Relaxed structures from a DFT study of interstitial Cu at the intrinsic stacking fault on (111) in GaAs (F-43m)

They can include metastable forms, forms that only their symmetry keeps from distorting, and reference structures, such as a clean host or a free molecule. Many lattices were held, and may come from another functional. Learned potentials proposed many of the starting structures, and made any amorphous part.

A periodic cell with the fault and a point defect at one site (96 As, 1 Cu and 96 Ga atoms, charge +1), relaxed in r2SCAN:
193
Lattice="12.0318 -6.9465 0 0 13.8931 0 0 0 26.2312" pbc="T T T"
As 10.03 -3.472 2.429
As 4.009 -0.008 2.426
As 8.023 -0.003 2.428
As 12.028 0.004 2.427
As 1.997 3.477 2.425
As 6.046 3.491 2.416
As 10.032 3.475 2.428
As 12.027 6.944 2.432
As 4.008 6.951 2.428
As 8.025 6.952 2.428
As 2.008 10.423 2.429
As 6.017 10.416 2.427
Ga 4.035 2.331 3.145
Ga 8.026 -4.628 3.244
Ga 12.028 -4.637 3.247
Ga 6.019 -1.163 3.233
Ga 10.029 -1.159 3.245
Ga 8.036 2.31 3.238
Ga 2.002 5.795 3.233
Ga 6.018 5.805 3.238
Ga 0.005 9.265 3.245
Ga 4.01 9.266 3.245
Ga 1.998 12.735 3.247
Ga 10.022 5.787 3.251
As 3.97 2.291 5.639
As 12.013 -4.638 5.706
As 6.002 -1.208 5.695
As 10.02 -1.161 5.705
As 8.033 2.311 5.7
As 12.03 2.317 5.704
As 1.955 5.801 5.695
As 6.018 5.801 5.7
As 10.012 5.78 5.711
As 4.005 9.258 5.705
As 8.022 9.26 5.704
As 1.99 12.723 5.706
Ga 8.027 -2.324 6.529
Ga 12.008 -2.331 6.538
Ga 1.971 1.138 6.523
Ga 6.067 1.084 6.472
Ga 10.037 1.15 6.522
Ga 8.009 4.624 6.534
Ga 12.017 4.625 6.532
Ga 3.973 4.712 6.473
Ga 2.001 8.113 6.529
Ga 6.015 8.117 6.522
Ga 10.015 8.094 6.532
Ga 3.985 11.565 6.538
Cu 4.784 2.763 7.856
As 10.036 -5.789 8.986
As 8.025 -2.317 8.983
As 12.018 -2.314 8.989
As 6.053 1.091 9.03
As 2.019 1.165 8.984
As 10.064 1.178 8.977
As 8.035 4.638 8.991
As 3.972 4.695 9.031
As 2.006 8.108 8.983
As 6.052 8.126 8.977
As 0.005 11.585 8.986
As 4.005 11.565 8.989
Ga 6.02 -3.458 9.827
Ga 10.024 -3.48 9.823
Ga 0.006 0.003 9.82
Ga 4 -0.028 9.837
Ga 8.128 -0.025 9.84
Ga 1.976 3.477 9.837
Ga 10.041 3.486 9.827
Ga 0.015 6.942 9.827
Ga 8.04 6.952 9.827
Ga 4.043 7.051 9.839
Ga 1.999 10.42 9.823
Ga 6.069 3.503 9.901
As 6.015 -3.472 12.287
As 10.025 -3.477 12.284
As 0.001 -0.001 12.283
As 4.003 -0.007 12.294
As 8.029 -0.002 12.293
As 1.996 3.469 12.295
As 6.01 3.469 12.329
As 10.028 3.473 12.287
As 0.002 6.944 12.287
As 8.022 6.947 12.287
As 4.013 6.953 12.292
As 2.002 10.419 12.284
Ga 10.029 -5.791 13.115
Ga 8.023 -2.322 13.117
Ga 12.024 -2.316 13.12
Ga 6.011 1.14 13.118
Ga 1.999 1.154 13.123
Ga 10.033 1.16 13.12
Ga 3.993 4.635 13.117
Ga 8.032 4.636 13.123
Ga 2 8.108 13.117
Ga 6.022 8.108 13.12
Ga 0 11.579 13.115
Ga 4.007 11.57 13.12
As 10.029 -5.789 15.577
As 8.023 -2.316 15.578
As 12.031 -2.315 15.58
As 2.007 1.158 15.582
As 6.018 1.154 15.578
As 10.029 1.159 15.58
As 4.009 4.634 15.578
As 8.024 4.632 15.582
As 2.006 8.105 15.578
As 6.019 8.105 15.58
As 0.002 11.579 15.577
As 4.011 11.575 15.58
Ga 6.018 -3.472 16.4
Ga 10.027 -3.475 16.399
Ga 0.001 0 16.399
Ga 4.012 -0.002 16.399
Ga 8.025 -0.001 16.399
Ga 2.005 3.475 16.399
Ga 6.016 3.473 16.395
Ga 10.031 3.475 16.4
Ga 0.002 6.947 16.4
Ga 8.025 6.948 16.4
Ga 4.012 6.95 16.399
Ga 2.005 10.42 16.399
As 10.027 -3.474 18.85
As 0.001 0.001 18.849
As 4.011 0 18.849
As 8.022 0 18.849
As 2.005 3.474 18.849
As 6.015 3.473 18.846
As 10.028 3.474 18.85
As 4.011 6.947 18.849
As 8.023 6.947 18.85
As 2.005 10.42 18.849
As 6.017 -3.473 18.85
As 0.001 6.947 18.85
Ga 8.022 -4.631 19.665
Ga 2.006 -1.158 19.664
Ga 6.017 -1.158 19.664
Ga 10.027 -1.158 19.664
Ga 0 2.316 19.664
Ga 4.011 2.316 19.663
Ga 8.021 2.316 19.662
Ga 2.006 5.79 19.664
Ga 6.017 5.789 19.662
Ga 10.028 5.79 19.664
Ga 0.001 9.263 19.665
Ga 4.011 9.263 19.664
As 8.022 -4.63 22.119
As 2.006 -1.157 22.118
As 6.017 -1.157 22.118
As 10.027 -1.157 22.118
As 0 2.317 22.118
As 4.011 2.317 22.118
As 8.021 2.317 22.116
As 2.006 5.79 22.118
As 6.016 5.789 22.116
As 10.029 5.791 22.117
As 0 9.263 22.119
As 4.011 9.263 22.118
Ga 10.027 -5.787 22.932
Ga 4.011 -2.315 22.93
Ga 8.022 -2.315 22.932
Ga 2.005 1.159 22.931
Ga 6.016 1.159 22.93
Ga 10.026 1.159 22.93
Ga 0 4.632 22.93
Ga 4.011 4.632 22.93
Ga 8.023 4.633 22.927
Ga 2.006 8.106 22.932
Ga 6.016 8.105 22.931
Ga 0.001 11.579 22.932
As 10.027 -5.787 25.389
As 4.011 -2.317 25.387
As 8.021 -2.316 25.389
As 12.03 -2.313 25.386
As 2.003 1.158 25.388
As 6.017 1.158 25.387
As 10.026 1.159 25.387
As 4.01 4.632 25.387
As 8.027 4.635 25.383
As 2.005 8.106 25.389
As 6.016 8.104 25.388
As 0.001 11.578 25.389
Ga 12.03 -6.947 26.203
Ga 6.016 -3.474 26.199
Ga 10.027 -3.472 26.201
Ga 4.01 -0.001 26.194
Ga 8.022 0 26.199
Ga 2.003 3.475 26.194
Ga 6.022 3.477 26.186
Ga 10.028 3.474 26.2
Ga -0.001 6.949 26.199
Ga 4.01 6.948 26.199
Ga 8.022 6.949 26.2
Ga 2.006 10.421 26.201
